Relaxed structures from a DFT study of a Si vacancy near the interface of HfO2/SiO2 on Si0.75Ge0.25(001) strained to Si

They can include metastable forms and reference structures, such as a clean host or a free molecule. Learned potentials proposed many of the starting structures, and made any amorphous part.

A periodic cell (Ge22H4Hf33O130Si99, charge -2), relaxed in r2SCAN:
288
Lattice="10.8885 0 0 0 10.8885 0 1.0626 -0.3853 38.1647" pbc="T T T"
O 2.797 2.73 0.061
O 8.264 8.101 0.109
Si 4.005 3.821 0.248
Si 9.433 9.233 0.224
Si 1.552 1.712 0.342
Si 1.953 7.022 0.314
Si 4.019 9.353 0.313
Si 7.161 6.948 0.416
Si 7.454 1.761 0.509
Si 9.088 3.53 0.509
Si 0.19 8.092 1.523
Ge 2.77 0.018 1.571
Si 5.621 2.723 1.629
Si 8.455 0.006 1.659
Si 3.013 5.462 1.658
Ge 5.537 8.135 1.654
Ge 10.905 2.71 1.78
Ge 8.247 5.351 1.754
Si 4.234 1.335 2.972
Ge 1.499 4.168 3.026
Si 9.749 6.75 2.991
Si 1.458 9.48 3
Ge 6.963 9.569 3.004
Si 4.275 6.761 3.136
Si 9.705 1.253 3.198
Si 6.856 4.045 3.156
Si 5.548 -0.005 4.409
Ge 2.869 2.692 4.394
Ge 8.339 8.111 4.387
Si 2.847 8.153 4.401
Si 8.277 2.666 4.462
Si 5.584 5.418 4.54
Si 0.137 5.464 4.466
Si 0.187 10.798 4.5
Si 1.514 1.325 5.837
Si 6.905 1.318 5.801
Si 4.195 4.055 5.827
Si 9.659 4.059 5.814
Si 1.5 6.809 5.795
Si 4.216 9.502 5.807
Si 9.67 9.478 5.815
Si 6.967 6.777 5.856
Ge 8.273 -0.06 7.193
Si 2.89 -0.001 7.202
Ge 5.537 2.665 7.203
Si 11.019 2.692 7.192
Ge 2.838 5.43 7.202
Si 8.323 5.424 7.219
Si 5.583 8.139 7.204
Ge 10.993 8.102 7.213
Si 4.204 1.312 8.647
Si 9.644 1.342 8.559
Si 1.467 4.057 8.59
Ge 6.919 4.069 8.607
Si 4.252 6.762 8.594
Si 9.631 6.766 8.647
Ge 1.49 9.531 8.585
Si 6.92 9.46 8.629
Si 10.94 -0.026 9.938
Si 5.611 -0.031 9.994
Ge 8.269 2.637 10.02
Si 2.867 2.756 9.963
Si 5.544 5.409 10.023
Si 10.998 5.4 9.975
Ge 2.887 8.125 9.986
Si 8.256 8.104 10.043
Si 1.45 1.353 11.181
Si 9.592 4.11 11.329
Si 1.454 6.783 11.342
Si 4.268 4.009 11.448
Si 6.949 6.667 11.425
Si 4.296 9.48 11.351
Si 9.583 9.552 11.395
Si 6.845 1.328 11.477
Ge 2.872 0.062 12.535
Ge 10.916 2.623 12.581
Si 2.849 5.467 12.686
Si 10.996 8.191 12.684
Ge 5.612 8.076 12.817
Si 8.226 -0.008 12.876
Si 5.763 2.837 12.933
Ge 8.146 5.184 12.922
Ge 1.417 4.056 13.909
Si 1.481 9.629 13.894
Si 4.25 1.339 13.995
Si 9.608 6.85 13.977
Si 9.447 1.56 14.166
Si 4.144 6.753 14.202
Ge 6.933 9.456 14.412
O 5.014 5.597 15.026
Si 2.589 2.481 15.166
Si 10.786 5.3 15.199
Si 11.239 0.305 15.313
Si 8.213 3.526 15.302
Si 3.143 8.727 15.334
Si 4.924 10.405 15.368
Si 8.228 7.767 15.665
O 1.486 1.409 15.754
O 9.594 4.334 15.844
Si 6.344 5.196 15.91
O 7.146 6.619 16.105
H 0.703 5.909 16.286
O 3.125 3.271 16.498
O 7.944 2.497 16.622
O 11.085 10.329 16.73
H 5.118 -0.07 16.794
O 2.372 8.676 16.83
O 8.942 8.101 17.142
Si 1.22 9.47 17.657
Si 2.718 3.502 18.029
Si 7.948 2.739 18.2
O 1.186 4.087 18.187
Si 5.555 4.714 18.171
O 10.111 5.974 18.251
Si 9.819 7.561 18.384
O 11.205 8.394 18.48
O 6.575 3.502 18.632
O 9.367 3.455 18.641
O 3.964 4.422 18.563
O 1.991 10.422 18.737
O 2.805 2.091 18.818
Si 10.608 4.521 18.778
O 7.757 1.35 19.003
O 6.011 5.757 19.393
Si 2.13 0.878 19.614
O 9.026 7.774 19.836
O 0.622 1.373 20.021
O 6.784 10.045 20.119
Si 7.659 0.52 20.362
O 10.83 4.703 20.378
O 9.229 0.214 20.711
Si 6.437 5.217 20.865
O 2.976 0.602 20.974
Si 10.497 1.054 21.206
O 7.886 4.58 21.213
Si 9.232 8.001 21.418
Hf 6.065 8.765 21.402
O 5.322 4.192 21.512
O 7.116 1.234 21.714
O 6.42 6.648 21.677
O 3.274 5.766 21.804
O 10.371 8.978 21.842
Hf 9.772 4.474 21.938
O 10.097 2.418 22.075
O 4.215 8.227 22.066
O 7.878 8.552 22.241
O 2.89 3.157 22.278
Si 3.938 4.373 22.294
O 9.388 6.582 22.263
O 1.605 7.727 22.29
O 11.23 0.319 22.463
Si 3.058 7.189 22.518
O 5.494 10.238 22.684
Hf 3.156 1.049 22.869
O 11.333 4.823 23.294
Hf 0.766 9.257 23.286
O 2.673 9.969 23.426
Hf 7.609 6.596 23.467
Hf 6.625 0.85 23.602
O 4.926 1.918 23.679
O 1.658 1.85 23.903
O 3.898 4.585 23.967
O 6.504 4.969 23.978
Hf 10.497 1.562 24.085
O 8.458 1.962 24.139
O 8.898 4.848 24.109
O 3.379 7.191 24.195
O 5.921 7.578 24.221
Hf 4.509 9.182 24.244
Hf 1.9 3.853 24.31
O 11.507 7.838 24.811
Hf 10.462 6.04 24.86
O 8.755 7.436 24.932
O 10.689 10.618 24.864
O 6.269 10.15 25.005
Hf 5.074 5.9 25.134
O 3.758 0.331 25.233
Hf 7.548 3.586 25.158
O 11.035 3.076 25.403
O 6.608 1.667 25.649
O 1.411 5.486 25.612
Hf 4.57 2.179 25.829
O 2.76 3.028 26.047
O 5.625 3.995 26.098
Hf 2.198 7.318 26.153
O 3.755 8.77 26.162
O 6.73 6.264 26.483
O 3.791 6.011 26.656
O 9.825 5.993 26.748
O 8.653 9.759 26.652
Hf 6.876 -0.241 26.862
Hf 8.334 7.57 26.917
Hf 10.57 10.422 26.921
O 1.499 0.775 26.997
O 1.321 9.12 27.017
Hf 3.069 10.47 27.048
O 8.029 3.745 27.057
O 9.96 1.448 27.175
Hf 0.976 2.715 27.289
O 4.725 0.915 27.501
O 6.52 8.842 27.695
Hf 6.539 4.904 28.038
O 1.982 6.904 28.218
O 10.005 7.934 28.169
O 7.294 1.13 28.316
O 10.422 3.905 28.344
Hf 8.91 2.485 28.522
O 2.264 3.788 28.465
O 4.926 3.69 28.633
Hf 3.415 5.464 28.643
O 8.057 6.155 28.696
Hf 9.988 5.845 28.89
O 5.251 6.4 28.992
O 2.807 9.714 29.024
O 10.651 10.328 29.008
Hf 0.861 8.501 29.124
Hf 5.62 1.873 29.34
O 0.941 1.861 29.495
O 7.322 3.447 29.549
Hf 5.779 8.34 29.522
O 5.437 10.5 29.819
O 3.745 1.508 30.035
Hf 2.372 2.965 30.342
O 11.097 6.922 30.258
O 9.297 1.862 30.417
O 2.916 5.109 30.526
O 7.391 8.193 30.501
Hf 10.916 0.477 30.726
Hf 3.634 10.367 30.675
O 9.552 4.649 30.881
O 4.431 8.475 31.041
O 0.921 9.348 31.034
O 5.861 2.495 31.387
Hf 7.942 3.227 31.541
O 1.959 0.84 31.741
O 1.065 3.675 31.799
Si 10.584 4.487 32.105
Si 7.718 8.383 32.073
O 3.511 3.369 32.211
O 7.077 4.911 32.211
O 9.178 7.816 32.329
Hf 11.17 7.858 32.297
O 9.892 0.076 32.418
O 2.398 7.203 32.403
O 7.476 9.93 32.447
Hf 2.521 5.171 32.606
Si 4.839 2.588 32.662
O 7.816 1.682 32.76
O 11.241 5.8 32.767
O 6.51 7.57 32.891
O 3.213 9.822 32.851
O 4.263 1.099 33.014
Si 8.419 0.225 33.065
Si 2.748 0.461 33.137
O 4.726 5.93 33.072
Hf 4.056 7.937 33.113
O 9.756 3.57 33.199
Si 6.376 5.918 33.228
O 5.43 3.302 34.003
O 11.17 8.707 34.086
O 1.911 0.761 34.444
O 2.447 5.17 34.562
O 7.172 5.812 34.643
O 8.259 0.04 34.684
Si 9.966 3.409 34.871
O 3.415 7.576 34.961
O 11.495 2.862 35.193
O 8.769 2.476 35.385
O 9.62 4.888 35.404
O 9.24 7.437 35.378
O 3.471 2.507 35.459
Si 5.098 2.766 35.534
Si 10.736 8.111 35.522
O 6.179 1.53 35.633
Si 1.938 1.932 35.584
Si 8.468 6.031 35.618
Si 2.432 6.416 35.597
Si 7.792 1.207 35.705
O 11.808 6.943 35.837
O 5.42 3.742 36.795
O 10.789 9.163 36.781
O 1.828 1.233 37.033
O 2.815 5.833 37.062
O 7.842 5.946 37.106
O 8.105 0.742 37.202
H 10.628 3.558 37.337
H 5.732 9.543 37.267
O 3.967 7.875 37.979

A periodic cell (Ge22H4Hf33O130Si99, charge -2), relaxed in r2SCAN:
288
Lattice="10.8885 0 0 0 10.8885 0 1.0626 -0.3853 38.1647" pbc="T T T"
O 2.827 2.738 0.048
O 8.298 8.107 0.097
Si 4.031 3.836 0.236
Si 9.459 9.247 0.213
Si 1.58 1.724 0.337
Si 1.983 7.038 0.308
Si 4.054 9.363 0.301
Si 7.189 6.96 0.411
Si 7.481 1.775 0.502
Si 9.121 3.543 0.498
Si 0.225 8.113 1.513
Ge 2.807 0.03 1.557
Si 8.489 0.021 1.649
Si 5.654 2.744 1.621
Si 3.047 5.478 1.65
Ge 5.573 8.153 1.648
Ge 8.284 5.366 1.742
Ge 0.051 2.728 1.774
Si 4.273 1.348 2.96
Ge 1.539 4.181 3.02
Si 9.789 6.764 2.979
Si 1.5 9.494 2.99
Ge 7.003 9.583 2.997
Si 6.897 4.062 3.147
Si 4.317 6.773 3.127
Si 9.745 1.266 3.188
Si 5.592 0.013 4.399
Ge 2.913 2.706 4.385
Si 8.322 2.683 4.45
Ge 8.385 8.128 4.376
Si 2.892 8.168 4.39
Si 5.633 5.437 4.533
Si 0.18 5.481 4.456
Si 0.233 10.815 4.489
Si 1.562 1.337 5.83
Si 6.951 1.338 5.787
Si 4.245 4.071 5.814
Si 9.708 4.072 5.804
Si 1.549 6.823 5.784
Si 4.264 9.515 5.795
Si 9.719 9.493 5.803
Si 7.021 6.794 5.85
Si 2.942 0.011 7.194
Ge 8.327 -0.034 7.175
Ge 5.587 2.683 7.191
Si 11.073 2.71 7.185
Ge 2.891 5.446 7.191
Si 8.382 5.44 7.211
Ge 11.048 8.12 7.2
Si 5.638 8.159 7.195
Si 4.259 1.327 8.634
Si 9.699 1.358 8.552
Si 1.531 4.068 8.581
Ge 6.972 4.087 8.593
Si 4.306 6.778 8.582
Si 9.706 6.775 8.637
Ge 1.547 9.54 8.579
Si 6.98 9.49 8.608
Si 11.003 -0.008 9.931
Si 5.673 -0.005 9.982
Ge 8.327 2.664 10.008
Si 2.926 2.763 9.96
Si 5.598 5.424 10.011
Si 11.086 5.416 9.974
Ge 2.949 8.14 9.983
Si 8.327 8.132 10.002
Si 1.506 1.367 11.19
Si 9.664 4.131 11.308
Si 4.355 9.509 11.336
Si 4.331 4.013 11.447
Si 7.015 6.713 11.369
Si 1.56 6.774 11.361
Si 9.655 9.556 11.374
Si 6.907 1.357 11.467
Ge 2.933 0.075 12.551
Ge 10.967 2.64 12.588
Si 2.97 5.467 12.741
Si 11.072 8.187 12.661
Si 8.295 0.007 12.837
Ge 5.68 8.096 12.778
Si 5.817 2.85 12.947
Ge 8.201 5.232 12.856
Ge 1.469 4.069 13.925
Si 9.671 6.862 13.947
Si 1.572 9.59 13.893
Si 4.295 1.358 14.034
Si 9.503 1.538 14.163
Si 4.383 6.684 14.236
Ge 6.991 9.498 14.357
Si 2.609 2.485 15.203
Si 8.143 3.559 15.216
Si 10.778 5.278 15.192
Si 11.302 0.257 15.309
Si 3.25 8.67 15.329
Si 4.991 10.4 15.368
Si 6.257 5.346 15.469
Si 8.258 7.807 15.583
O 1.521 1.381 15.757
O 9.545 4.321 15.782
O 7.144 6.665 15.92
H 0.657 5.86 16.32
O 7.753 2.612 16.57
O 3.062 3.28 16.567
O 11.144 10.268 16.717
H 5.215 -0.101 16.797
O 2.441 8.623 16.815
O 5.38 5.102 16.869
O 8.907 8.093 17.101
Si 1.25 9.366 17.638
Si 2.559 3.404 18.081
Si 7.778 2.734 18.162
O 1.022 3.971 18.188
O 9.992 5.922 18.213
Si 9.773 7.52 18.335
Si 5.296 4.598 18.367
O 11.205 8.271 18.402
O 9.192 3.441 18.628
O 6.379 3.419 18.651
O 2.66 1.95 18.772
O 3.744 4.292 18.787
Si 10.458 4.47 18.758
O 1.961 10.272 18.798
O 7.654 1.314 18.938
O 5.846 5.679 19.477
Si 2.035 0.76 19.63
O 8.992 7.767 19.793
O 11.408 1.248 20.01
O 6.673 10.037 20.099
Si 7.543 0.52 20.324
O 10.708 4.672 20.352
O 9.102 0.201 20.713
Si 6.356 5.186 20.935
O 2.883 0.568 21.003
Si 10.389 1.01 21.208
O 7.811 4.551 21.234
Si 9.183 7.984 21.379
Hf 5.999 8.759 21.401
O 5.269 4.143 21.587
O 6.997 1.249 21.671
O 6.357 6.637 21.699
O 3.236 5.748 21.819
O 10.335 8.948 21.801
Hf 9.704 4.452 21.944
O 10.034 2.397 22.059
O 4.153 8.218 22.071
O 9.32 6.569 22.236
O 7.83 8.546 22.204
O 2.815 3.143 22.307
Si 3.871 4.35 22.33
O 1.547 7.695 22.303
O 11.105 0.284 22.48
Si 3.006 7.172 22.527
O 5.428 10.234 22.678
Hf 3.097 1.026 22.892
O 11.273 4.806 23.291
Hf 0.697 9.232 23.282
O 2.598 9.948 23.435
Hf 7.566 6.604 23.471
Hf 6.563 0.857 23.577
O 4.867 1.921 23.68
O 1.582 1.817 23.902
O 3.832 4.57 23.996
O 6.453 4.976 23.98
Hf 10.428 1.538 24.089
O 8.392 1.962 24.113
O 8.843 4.85 24.111
O 3.334 7.18 24.202
O 5.874 7.584 24.226
Hf 4.456 9.175 24.244
Hf 1.83 3.827 24.315
O 11.454 7.823 24.815
Hf 10.415 6.026 24.866
O 8.715 7.439 24.932
O 10.627 10.598 24.875
O 6.218 10.156 24.991
Hf 5.026 5.9 25.137
O 3.704 0.326 25.215
Hf 7.492 3.584 25.155
O 10.978 3.063 25.406
O 6.558 1.667 25.639
O 1.363 5.473 25.611
Hf 4.522 2.177 25.825
O 2.703 3.005 26.047
O 5.575 3.992 26.098
Hf 2.15 7.308 26.152
O 3.708 8.764 26.16
O 6.687 6.26 26.483
O 3.745 6.007 26.66
O 8.598 9.754 26.653
O 9.777 5.986 26.75
Hf 6.82 -0.243 26.85
Hf 8.289 7.569 26.918
Hf 10.518 10.406 26.927
O 1.448 0.762 26.997
O 1.277 9.11 27.015
Hf 3.02 10.463 27.041
O 7.983 3.74 27.051
O 9.913 1.435 27.175
Hf 0.931 2.703 27.294
O 4.682 0.902 27.488
O 6.469 8.837 27.686
Hf 6.498 4.901 28.041
O 1.937 6.896 28.217
O 9.964 7.934 28.161
O 7.248 1.127 28.305
O 10.377 3.899 28.342
Hf 8.865 2.479 28.517
O 2.223 3.786 28.464
O 4.887 3.683 28.634
Hf 3.374 5.461 28.644
O 8.016 6.154 28.698
Hf 9.947 5.841 28.889
O 5.213 6.395 28.991
O 2.769 9.708 29.014
O 10.611 10.321 29.015
Hf 0.824 8.497 29.122
Hf 5.582 1.866 29.339
O 0.909 1.857 29.494
O 7.287 3.447 29.546
Hf 5.747 8.337 29.519
O 5.399 10.495 29.814
O 3.709 1.5 30.03
Hf 2.342 2.962 30.341
O 11.057 6.921 30.253
O 9.261 1.857 30.411
O 2.883 5.105 30.527
O 7.363 8.202 30.497
Hf 10.886 0.475 30.726
Hf 3.593 10.359 30.669
O 9.526 4.643 30.88
O 4.396 8.469 31.032
O 0.902 9.344 31.031
O 5.836 2.486 31.381
Hf 7.914 3.223 31.538
O 1.932 0.837 31.742
O 1.04 3.668 31.801
Si 10.56 4.483 32.104
Si 7.695 8.387 32.069
O 3.49 3.366 32.209
O 7.056 4.909 32.209
O 9.156 7.822 32.324
Hf 11.149 7.854 32.293
O 9.867 0.076 32.417
O 2.377 7.196 32.401
O 7.451 9.933 32.449
Hf 2.497 5.166 32.609
Si 4.818 2.583 32.659
O 7.791 1.683 32.762
O 11.218 5.796 32.764
O 3.19 9.818 32.846
O 6.488 7.57 32.885
O 4.242 1.095 33.011
Si 8.394 0.226 33.067
Si 2.728 0.458 33.136
O 4.709 5.927 33.075
Hf 4.036 7.933 33.107
O 9.736 3.567 33.199
Si 6.36 5.919 33.228
O 5.421 3.297 33.993
O 11.164 8.706 34.078
O 1.901 0.761 34.449
O 2.431 5.173 34.564
O 7.166 5.819 34.639
O 8.245 0.042 34.686
Si 9.958 3.411 34.87
O 3.399 7.582 34.955
O 11.488 2.863 35.189
O 8.762 2.479 35.387
O 9.613 4.892 35.398
O 9.235 7.444 35.371
O 3.466 2.517 35.452
Si 5.094 2.772 35.529
Si 10.732 8.116 35.517
O 6.172 1.534 35.638
Si 1.935 1.937 35.584
Si 8.464 6.038 35.613
Si 2.423 6.42 35.598
Si 7.785 1.211 35.709
O 11.798 6.946 35.84
O 5.428 3.758 36.778
O 10.798 9.178 36.767
O 1.839 1.244 37.035
O 2.821 5.847 37.06
O 7.848 5.959 37.105
O 8.109 0.747 37.205
H 10.663 3.573 37.328
H 5.768 9.55 37.253
O 4.007 7.88 37.965

A periodic cell (Ge22H4Hf33O130Si99, charge -1, net moment 1 μB), relaxed in r2SCAN:
288
Lattice="10.8885 0 0 0 10.8885 0 1.0626 -0.3853 38.1647" pbc="T T T"
O 2.857 2.696 0.073
O 8.33 8.06 0.132
Si 4.056 3.799 0.245
Si 9.483 9.209 0.227
Si 1.601 1.689 0.339
Si 2.007 7.003 0.307
Si 4.085 9.328 0.323
Si 7.212 6.919 0.425
Si 7.504 1.739 0.503
Si 9.146 3.504 0.515
Si 0.253 8.072 1.526
Ge 2.829 -0.008 1.574
Si 5.68 2.701 1.633
Si 3.068 5.439 1.654
Ge 5.599 8.111 1.669
Si 8.51 10.87 1.657
Ge 0.076 2.683 1.788
Ge 8.304 5.319 1.765
Si 4.303 1.303 2.976
Ge 1.569 4.136 3.028
Si 9.82 6.716 2.994
Si 1.529 9.447 3.007
Ge 7.033 9.539 3.011
Si 4.34 6.726 3.14
Si 9.772 1.216 3.199
Si 6.922 4.006 3.17
Si 5.623 -0.037 4.417
Ge 2.943 2.663 4.398
Si 2.919 8.118 4.411
Ge 8.415 8.08 4.39
Si 8.353 2.623 4.472
Si 0.214 5.43 4.472
Si 5.653 5.387 4.547
Si 0.259 10.765 4.505
Si 1.594 1.29 5.839
Si 6.993 1.266 5.817
Si 4.272 4.021 5.836
Si 9.742 4.016 5.817
Si 1.583 6.766 5.811
Si 9.753 9.435 5.823
Si 4.298 9.463 5.813
Si 7.05 6.74 5.859
Si 2.977 -0.035 7.202
Ge 5.633 2.634 7.197
Si 0.214 2.652 7.2
Ge 2.924 5.392 7.229
Si 8.416 5.387 7.217
Si 5.671 8.097 7.212
Ge 11.074 8.059 7.224
Ge 8.364 10.77 7.219
Si 4.308 1.282 8.631
Si 9.741 1.292 8.575
Si 1.545 4.013 8.607
Ge 7.024 4.03 8.605
Si 4.354 6.725 8.618
Ge 1.582 9.489 8.58
Si 9.723 6.711 8.662
Si 7.016 9.385 8.659
Si 5.72 -0.057 9.975
Si 11.045 -0.079 9.952
Ge 8.367 2.598 10.025
Si 2.975 2.717 9.952
Si 5.66 5.354 10.039
Si 11.091 5.362 10.009
Ge 2.979 8.099 9.991
Si 8.349 8.004 10.095
Si 1.601 1.286 11.166
Si 4.406 9.467 11.321
Si 4.372 3.969 11.441
Si 9.709 4.024 11.366
Si 1.567 6.744 11.358
Si 9.684 9.479 11.397
Si 6.937 1.305 11.471
Si 7.032 6.556 11.53
Ge 3.02 0.041 12.566
Ge 11.116 2.575 12.564
Si 3.012 5.464 12.689
Si 11.098 8.135 12.708
Si 8.318 -0.06 12.832
Ge 5.705 8.087 12.792
Si 5.85 2.812 12.933
Ge 8.348 5.076 13.073
Ge 1.598 4.038 13.89
Si 1.588 9.607 13.886
Si 4.363 1.344 14.059
Si 9.706 1.37 14.087
Si 9.767 6.805 14.085
Si 4.168 6.906 14.194
Ge 7.009 9.467 14.376
Si 8.734 3.299 15.098
Si 2.695 2.482 15.233
Si 11.044 5.275 15.249
Si 0.513 0.235 15.318
Si 3.199 8.787 15.366
Si 5.031 10.405 15.409
Si 5.726 5.718 15.525
Si 8.224 7.752 15.599
O 1.596 1.377 15.765
O 9.93 4.168 15.838
O 7.079 6.599 15.833
O 7.844 2.739 16.381
H 0.958 5.842 16.358
O 3.098 3.308 16.591
O 11.152 10.291 16.724
H 5.287 -0.097 16.83
O 2.428 8.658 16.853
O 5.016 5.596 17.007
O 8.809 8.061 17.122
Si 1.226 9.384 17.68
Si 7.725 2.855 18.003
Si 2.545 3.394 18.103
O 10.013 5.931 18.117
O 6.318 3.625 18.238
O 1 3.938 18.182
Si 9.734 7.51 18.332
Si 5.178 4.763 18.362
O 11.15 8.286 18.382
O 9.137 3.494 18.539
O 2.664 1.919 18.738
Si 10.436 4.481 18.716
O 3.692 4.294 18.849
O 7.47 1.491 18.859
O 1.909 10.274 18.858
O 5.813 5.703 19.526
Si 2.026 0.781 19.664
O 8.954 7.729 19.778
O 11.421 1.324 20.033
O 6.641 10.136 20.05
Si 7.479 0.647 20.246
O 10.646 4.707 20.304
O 9.064 0.356 20.541
O 2.885 0.602 21.022
Si 6.345 5.243 20.982
Si 10.338 1.089 21.177
O 7.799 4.594 21.216
Si 9.173 8.024 21.356
Hf 5.999 8.85 21.379
O 6.977 1.325 21.637
O 5.271 4.182 21.617
O 6.363 6.708 21.709
O 10.354 8.984 21.692
O 3.248 5.8 21.804
Hf 9.691 4.511 21.941
O 10.003 2.468 22.041
O 4.162 8.274 22.053
O 9.306 6.629 22.241
O 7.834 8.629 22.169
O 2.811 3.191 22.311
Si 3.863 4.402 22.34
O 1.552 7.745 22.268
O 10.968 0.312 22.463
Si 3.011 7.227 22.507
O 5.413 10.305 22.657
Hf 3.105 1.073 22.915
Hf 0.673 9.271 23.238
O 11.265 4.858 23.272
O 2.563 9.995 23.415
Hf 7.557 6.675 23.487
Hf 6.559 0.923 23.562
O 4.87 1.989 23.683
O 1.545 1.847 23.854
O 3.813 4.632 23.998
O 6.448 5.041 23.969
Hf 10.399 1.572 24.083
O 8.372 2.018 24.091
O 8.834 4.903 24.1
O 3.331 7.237 24.181
O 5.869 7.647 24.235
Hf 4.446 9.229 24.229
Hf 1.812 3.863 24.302
O 11.448 7.865 24.776
Hf 10.407 6.072 24.86
O 8.718 7.496 24.936
O 10.62 10.635 24.865
O 6.213 10.215 24.966
Hf 7.479 3.638 25.15
Hf 5.019 5.953 25.134
O 3.694 0.374 25.18
O 10.971 3.105 25.391
O 6.557 1.715 25.633
O 1.358 5.517 25.594
Hf 4.524 2.222 25.83
O 2.693 3.034 26.021
O 5.564 4.04 26.08
Hf 2.141 7.353 26.132
O 3.702 8.811 26.139
O 6.69 6.291 26.475
O 3.735 6.057 26.648
O 8.592 9.793 26.649
O 9.776 6.025 26.744
Hf 6.81 -0.209 26.838
Hf 8.284 7.61 26.925
Hf 10.513 10.442 26.915
O 1.443 0.798 26.983
O 7.976 3.774 27.044
O 1.267 9.142 26.999
Hf 3.012 10.5 27.029
O 9.909 1.473 27.16
Hf 0.923 2.738 27.282
O 4.679 0.92 27.47
O 6.468 8.866 27.675
Hf 6.495 4.933 28.04
O 1.925 6.928 28.2
O 9.954 7.967 28.165
O 7.244 1.157 28.293
O 10.372 3.929 28.334
O 2.225 3.815 28.445
Hf 8.86 2.509 28.509
O 4.889 3.697 28.614
Hf 3.361 5.498 28.629
O 8.013 6.183 28.697
Hf 9.945 5.871 28.886
O 5.207 6.421 28.979
O 2.767 9.738 28.995
O 10.615 10.353 29.004
Hf 0.82 8.527 29.113
Hf 5.585 1.891 29.337
O 0.912 1.889 29.485
O 7.287 3.476 29.544
Hf 5.748 8.364 29.513
O 5.396 10.516 29.803
O 3.71 1.522 30.02
O 11.058 6.947 30.248
Hf 2.349 2.991 30.327
O 9.261 1.878 30.401
O 2.884 5.131 30.513
O 7.36 8.22 30.495
Hf 10.89 0.502 30.716
Hf 3.589 10.379 30.659
O 9.532 4.66 30.886
O 4.396 8.491 31.025
O 0.91 9.368 31.022
O 5.845 2.499 31.379
Hf 7.921 3.242 31.535
O 1.936 0.857 31.737
O 1.053 3.691 31.795
Si 10.57 4.5 32.106
Si 7.699 8.408 32.065
O 3.506 3.393 32.195
O 7.065 4.923 32.219
O 9.162 7.848 32.321
Hf 11.154 7.875 32.287
O 9.875 0.092 32.407
O 2.385 7.217 32.399
O 7.454 9.955 32.441
Hf 2.508 5.186 32.599
Si 4.824 2.601 32.656
O 7.806 1.704 32.767
O 11.226 5.817 32.76
O 3.194 9.836 32.84
O 6.499 7.589 32.89
O 4.243 1.117 33.01
Si 8.404 0.243 33.059
Si 2.731 0.475 33.13
O 4.719 5.947 33.074
Hf 4.042 7.954 33.105
O 9.761 3.576 33.206
Si 6.369 5.938 33.233
O 5.426 3.304 34
O 11.171 8.704 34.088
O 1.908 0.771 34.448
O 2.443 5.175 34.556
O 7.172 5.832 34.649
O 8.264 0.046 34.679
Si 9.976 3.413 34.873
O 3.409 7.587 34.957
O 11.504 2.867 35.212
O 8.784 2.478 35.399
O 9.624 4.89 35.41
O 9.245 7.441 35.393
O 3.481 2.513 35.472
Si 5.109 2.765 35.53
Si 10.745 8.106 35.524
O 6.192 1.532 35.638
Si 1.949 1.936 35.591
Si 8.473 6.033 35.62
Si 2.438 6.418 35.592
Si 7.805 1.209 35.706
O 11.813 6.939 35.85
O 5.446 3.736 36.796
O 10.812 9.156 36.789
O 1.859 1.228 37.042
O 2.841 5.833 37.053
O 7.863 5.937 37.118
O 8.127 0.733 37.203
H 5.807 9.52 37.284
H 10.691 3.552 37.353
O 4.039 7.846 37.987
